Relaxed surfaces of GaZn4Pt5 (Pmmm)

Miller indices refer to the conventional cell with roughly a = 14.2 Å, b = 2.8 Å, c = 3.5 Å. A slab's termination, or an adsorbate's site, needn't be the most stable one. Unless it was free, the lattice is the bulk crystal's, which may come from another functional.

A (011) slab (5 Ga, 25 Pt and 20 Zn atoms), relaxed in r2SCAN:
50
Lattice="4.5341 0 0 0 14.2021 0 0 0 23.0776" pbc="T T F"
Ga 0.255 0 6.927
Zn 0.227 2.884 7.016
Zn 0.213 5.693 7.035
Zn 0.213 8.51 7.035
Zn 0.227 11.318 7.016
Pt 2.529 1.407 7.218
Pt 2.497 4.263 7.219
Pt 2.494 7.101 7.234
Pt 2.497 9.939 7.219
Pt 2.529 12.795 7.218
Ga 2.81 0 9.308
Zn 2.795 2.874 9.34
Pt 0.507 4.256 9.326
Pt 0.505 7.101 9.326
Pt 0.507 9.946 9.326
Zn 2.795 11.328 9.34
Pt 0.519 1.407 9.35
Zn 2.793 5.684 9.355
Zn 2.793 8.518 9.355
Pt 0.519 12.795 9.35
Ga 0.972 0 11.539
Pt 3.239 1.407 11.539
Zn 0.972 2.898 11.539
Pt 3.239 4.254 11.539
Zn 0.972 5.695 11.539
Pt 3.239 7.101 11.539
Zn 0.972 8.507 11.539
Pt 3.239 9.948 11.539
Zn 0.972 11.304 11.539
Pt 3.239 12.795 11.539
Pt 1.425 1.407 13.727
Zn 3.683 2.874 13.738
Zn 3.684 5.684 13.722
Zn 3.684 8.518 13.722
Zn 3.683 11.328 13.738
Pt 1.425 12.795 13.727
Ga 3.667 0 13.77
Pt 1.436 4.256 13.751
Pt 1.439 7.101 13.751
Pt 1.436 9.946 13.751
Pt 3.984 7.101 15.843
Pt 3.949 1.407 15.86
Pt 3.98 4.263 15.859
Pt 3.98 9.939 15.859
Pt 3.949 12.795 15.86
Zn 1.73 5.693 16.043
Zn 1.73 8.51 16.043
Zn 1.716 2.884 16.062
Zn 1.716 11.318 16.062
Ga 1.688 0 16.15

A (501) slab (5 Ga, 25 Pt and 20 Zn atoms), relaxed in r2SCAN:
50
Lattice="2.8419 0 0 0 22.6659 0 0 0 23.1705" pbc="T T F"
Zn 0 15.764 6.989
Zn 0 20.255 6.998
Zn 0 2.165 7.058
Zn 0 6.747 7.126
Ga 0 11.252 7.094
Pt 1.421 17.994 7.237
Pt 1.421 22.551 7.198
Pt 1.421 4.474 7.264
Pt 1.421 9.095 7.331
Pt 1.421 13.491 7.304
Zn 0 0.238 9.31
Pt 1.421 2.492 9.329
Zn 0 18.348 9.335
Pt 1.421 20.567 9.275
Zn 0 4.777 9.391
Pt 1.421 7.031 9.39
Ga 0 13.771 9.414
Pt 1.421 16.006 9.396
Zn 0 9.28 9.487
Pt 1.421 11.569 9.538
Zn 0 21.108 11.413
Pt 1.421 0.687 11.504
Zn 0 2.942 11.545
Pt 1.421 5.188 11.585
Zn 0 7.433 11.625
Pt 1.421 14.241 11.613
Ga 0 16.521 11.585
Pt 1.421 18.8 11.558
Pt 1.421 9.688 11.666
Zn 0 11.933 11.758
Pt 1.421 21.472 13.633
Zn 0 1.095 13.683
Pt 1.421 3.344 13.78
Zn 0 5.598 13.78
Pt 1.421 7.883 13.841
Zn 0 14.693 13.835
Pt 1.421 17.035 13.775
Ga 0 19.27 13.757
Zn 0 10.137 13.861
Pt 1.421 12.474 13.895
Pt 1.421 1.28 15.84
Pt 1.421 5.901 15.907
Pt 1.421 15.047 15.933
Pt 1.421 19.55 15.866
Zn 0 3.628 16.045
Pt 1.421 10.49 15.972
Zn 0 8.21 16.112
Ga 0 21.789 16.077
Zn 0 12.786 16.173
Zn 0 17.277 16.181

A (100) slab (2 Ga, 10 Pt and 8 Zn atoms), relaxed in r2SCAN:
20
Lattice="4.5341 0 0 0.9716 4.4288 0 0 0 28.4221" pbc="T T F"
Ga 0 0 7.403
Pt 2.267 0 8.543
Pt 0.486 2.214 8.543
Zn 2.753 2.214 9.822
Zn 0 0 10.061
Pt 2.267 0 11.394
Pt 0.486 2.214 11.394
Zn 0 0 12.814
Zn 2.753 2.214 12.773
Pt 2.267 0 14.211
Pt 0.486 2.214 14.211
Zn 0 0 15.65
Zn 2.753 2.214 15.608
Pt 2.267 0 17.028
Pt 0.486 2.214 17.028
Zn 2.753 2.214 18.361
Zn 0 0 18.6
Pt 2.267 0 19.879
Pt 0.486 2.214 19.879
Ga 2.753 2.214 21.019

A (111) slab (10 Ga, 50 Pt and 40 Zn atoms), relaxed in r2SCAN:
100
Lattice="9.0682 0 0 1.7812 14.3737 0 0 0 25.1598" pbc="T T F"
Ga 0.272 0.198 7.241
Zn 4.753 2.793 7.541
Zn 9.268 2.996 7.47
Pt 7.18 1.448 7.572
Pt 2.374 1.492 7.621
Pt 2.507 4.221 7.933
Pt 6.982 4.216 7.906
Zn 4.725 5.62 7.911
Zn 9.265 5.626 7.942
Pt 2.475 6.987 8.331
Pt 7.004 6.975 8.319
Zn 4.719 8.376 8.317
Zn 9.256 8.377 8.342
Pt 2.459 9.793 8.695
Pt 6.999 9.751 8.726
Zn 4.706 11.089 8.701
Zn 9.256 11.088 8.705
Ga 4.843 13.79 8.791
Pt 2.479 12.66 9.01
Ga 9.118 13.831 9.033
Pt 6.999 12.512 9.159
Pt 5.033 0.981 9.46
Pt 0.498 1.053 9.692
Zn 7.316 2.475 9.848
Zn 2.82 2.439 9.887
Pt 0.523 3.843 10.016
Pt 5.039 3.844 9.98
Zn 2.796 5.254 10.245
Zn 7.33 5.253 10.222
Pt 5.035 6.661 10.389
Pt 9.574 6.663 10.409
Zn 2.784 8.063 10.619
Zn 7.325 8.052 10.63
Pt 5.021 9.472 10.792
Pt 9.583 9.478 10.83
Zn 2.774 10.869 10.993
Zn 7.324 10.82 11.054
Pt 5.022 12.299 11.248
Pt 9.586 12.315 11.216
Ga 2.844 13.7 11.411
Ga 7.314 13.712 11.439
Pt 3.328 0.673 11.793
Pt 7.786 0.672 11.776
Zn 5.525 2.141 11.926
Zn 1.002 2.173 12.016
Pt 3.266 3.512 12.198
Pt 7.772 3.524 12.173
Zn 0.978 4.941 12.392
Zn 5.51 4.944 12.365
Pt 3.239 6.334 12.58
Pt 7.773 6.334 12.58
Zn 0.968 7.724 12.795
Zn 5.499 7.727 12.767
Pt 7.774 9.144 12.987
Pt 3.212 9.156 12.962
Zn 5.476 10.495 13.144
Zn 10.02 10.527 13.234
Pt 3.149 11.995 13.366
Pt 7.76 11.996 13.383
Ga 5.414 13.342 13.749
Ga 10.012 13.33 13.721
Pt 1.456 0.369 13.912
Pt 5.959 0.353 13.944
Zn 8.222 1.848 14.106
Zn 3.704 1.799 14.167
Pt 5.963 3.19 14.329
Pt 1.456 3.196 14.368
Zn 3.693 4.605 14.541
Zn 8.221 4.616 14.53
Pt 1.442 6.007 14.771
Pt 5.972 6.005 14.751
Zn 3.682 7.414 14.915
Zn 8.215 7.415 14.938
Pt 5.955 8.825 15.144
Pt 1.439 8.824 15.18
Zn 3.658 10.229 15.272
Zn 8.23 10.193 15.311
Pt 5.979 11.614 15.468
Pt 10.513 11.687 15.7
Pt 8.547 0.156 16.001
Pt 3.999 0.008 16.149
Ga 8.209 13.21 16.127
Pt 8.546 2.917 16.434
Ga 3.416 13.252 16.369
Zn 1.771 1.579 16.458
Zn 6.289 1.58 16.455
Pt 4.019 2.875 16.464
Zn 1.758 4.292 16.842
Zn 6.289 4.291 16.818
Pt 4.002 5.681 16.829
Pt 8.542 5.693 16.841
Zn 1.753 7.048 17.249
Zn 6.28 7.042 17.218
Pt 3.971 8.447 17.226
Pt 8.563 8.452 17.254
Pt 4.103 11.176 17.539
Zn 1.725 9.875 17.619
Pt 8.366 11.22 17.588
Zn 6.277 9.672 17.69
Ga 6.205 12.47 17.919
